Relaxed structures: Pt(001) on ZnTiO3(0001) (ilmenite structure)

The metal film is strained to fit the substrate, and the learned potential PET-MAD placed it. DFT then relaxed the substrate's upper half and the film's two nearest planes, with the rest of the film rigid.

The substrate's slab alone (60 O, 20 Ti and 20 Zn atoms), relaxed in r2SCAN+rVV10:
100
Lattice="0 8.7635 0 -12.6491 4.3818 0 0 0 26.8607" pbc="T T F"
Zn 0.001 0.003 5.5
Zn -7.589 4.385 5.5
Zn -2.529 4.385 5.5
Zn -10.118 8.767 5.5
Zn -5.059 8.767 5.5
O -4.173 1.63 5.747
O -6.621 2.807 5.749
O -1.561 2.807 5.749
O -9.438 4.337 5.747
O -4.379 4.337 5.747
O -11.763 6.012 5.747
O -6.703 6.012 5.747
O -1.644 6.012 5.747
O -9.151 7.189 5.749
O -4.091 7.189 5.749
O -11.968 8.719 5.747
O -6.908 8.719 5.747
O -1.849 8.719 5.747
O -9.233 10.393 5.747
O -11.68 11.571 5.749
Ti -2.529 1.464 6.578
Ti -10.118 5.846 6.578
Ti -5.059 5.846 6.578
Ti 0.001 5.846 6.578
Ti -7.589 10.228 6.578
Ti -5.06 2.924 7.065
Ti 0 2.924 7.065
Ti -7.59 7.306 7.065
Ti -2.53 7.306 7.065
Ti -10.119 11.687 7.065
O -0.952 1.545 7.933
O -3.387 2.784 7.934
O -10.832 4.441 7.935
O -5.773 4.441 7.935
O -0.713 4.441 7.935
O -8.541 5.926 7.933
O -3.481 5.926 7.933
O -10.976 7.166 7.934
O -5.917 7.166 7.934
O -0.857 7.166 7.934
O -8.302 8.822 7.935
O -3.243 8.822 7.935
O -11.071 10.308 7.933
O -6.011 10.308 7.933
O -8.447 11.547 7.934
Zn 0 0 8.788
Zn -7.589 4.382 8.788
Zn -2.53 4.382 8.788
Zn -10.119 8.764 8.788
Zn -5.06 8.764 8.788
Zn -2.531 1.461 9.489
Zn -10.12 5.842 9.489
Zn -5.06 5.842 9.489
Zn -0.001 5.842 9.489
Zn -7.59 10.224 9.489
O -6.734 3.059 10.366
O -1.675 3.06 10.366
O -9.164 4.301 10.366
O -4.104 4.301 10.366
O -11.933 5.784 10.367
O -6.873 5.784 10.367
O -1.814 5.784 10.367
O -9.264 7.441 10.366
O -4.205 7.441 10.366
O -11.693 8.683 10.366
O -6.634 8.683 10.366
O -1.574 8.683 10.366
O -9.403 10.166 10.367
O -4.344 10.166 10.367
O -11.794 11.823 10.366
Ti -5.061 2.921 11.237
Ti -0.001 2.921 11.237
Ti -7.591 7.303 11.237
Ti -2.531 7.303 11.237
Ti -10.12 11.684 11.237
Ti -7.591 4.381 11.718
Ti -2.531 4.381 11.718
Ti -10.121 8.763 11.718
Ti -5.061 8.763 11.718
Ti -0.002 8.763 11.718
O -0.682 1.508 12.544
O -8.557 3.037 12.544
O -3.498 3.037 12.544
O -11.004 4.216 12.544
O -5.944 4.216 12.544
O -0.884 4.216 12.544
O -8.272 5.89 12.544
O -3.212 5.89 12.544
O -11.087 7.419 12.544
O -6.027 7.419 12.544
O -0.968 7.419 12.544
O -8.474 8.598 12.544
O -3.414 8.598 12.544
O -10.802 10.272 12.544
O -5.742 10.272 12.544
Zn -2.532 1.46 12.782
Zn -10.121 5.842 12.782
Zn -5.061 5.842 12.782
Zn -0.002 5.842 12.782
Zn -7.591 10.223 12.782

The strained film alone (60 Pt atoms), relaxed in r2SCAN+rVV10:
60
Lattice="0 8.7635 0 -12.6491 4.3818 0 0 0 26.8607" pbc="T T F"
Pt -2.553 1.845 15.043
Pt -0.023 2.722 15.043
Pt -5.926 3.598 15.043
Pt -11.829 4.474 15.043
Pt -3.396 4.474 15.043
Pt -9.299 5.351 15.043
Pt -0.867 5.351 15.043
Pt -6.77 6.227 15.043
Pt -4.24 7.103 15.043
Pt -10.143 7.98 15.043
Pt -1.71 7.98 15.043
Pt -7.613 8.856 15.043
Pt -5.083 9.732 15.043
Pt -10.986 10.609 15.043
Pt -8.456 11.485 15.043
Pt -0.866 0.971 17.019
Pt -4.239 2.724 17.019
Pt -10.142 3.6 17.019
Pt -1.709 3.6 17.019
Pt -7.612 4.476 17.019
Pt -5.083 5.353 17.019
Pt -10.985 6.229 17.019
Pt -2.553 6.229 17.019
Pt -8.456 7.105 17.019
Pt -0.023 7.106 17.019
Pt -5.926 7.982 17.019
Pt -11.829 8.858 17.019
Pt -3.396 8.858 17.019
Pt -9.299 9.735 17.019
Pt -6.769 10.611 17.019
Pt -2.552 1.85 19.025
Pt -0.022 2.727 19.025
Pt -5.925 3.603 19.025
Pt -11.828 4.48 19.025
Pt -3.395 4.479 19.025
Pt -9.298 5.356 19.025
Pt -0.865 5.356 19.025
Pt -6.768 6.232 19.025
Pt -4.238 7.109 19.025
Pt -10.141 7.985 19.025
Pt -1.709 7.985 19.025
Pt -7.611 8.861 19.025
Pt -5.082 9.738 19.025
Pt -10.985 10.614 19.025
Pt -8.455 11.49 19.025
Pt -0.865 0.974 20.988
Pt -4.238 2.727 20.988
Pt -10.141 3.603 20.988
Pt -1.709 3.603 20.988
Pt -7.611 4.48 20.988
Pt -5.082 5.356 20.988
Pt -10.985 6.232 20.988
Pt -2.552 6.232 20.988
Pt -8.455 7.109 20.988
Pt -0.022 7.109 20.988
Pt -5.925 7.985 20.988
Pt -11.828 8.861 20.988
Pt -3.395 8.861 20.988
Pt -9.298 9.738 20.988
Pt -6.768 10.614 20.988
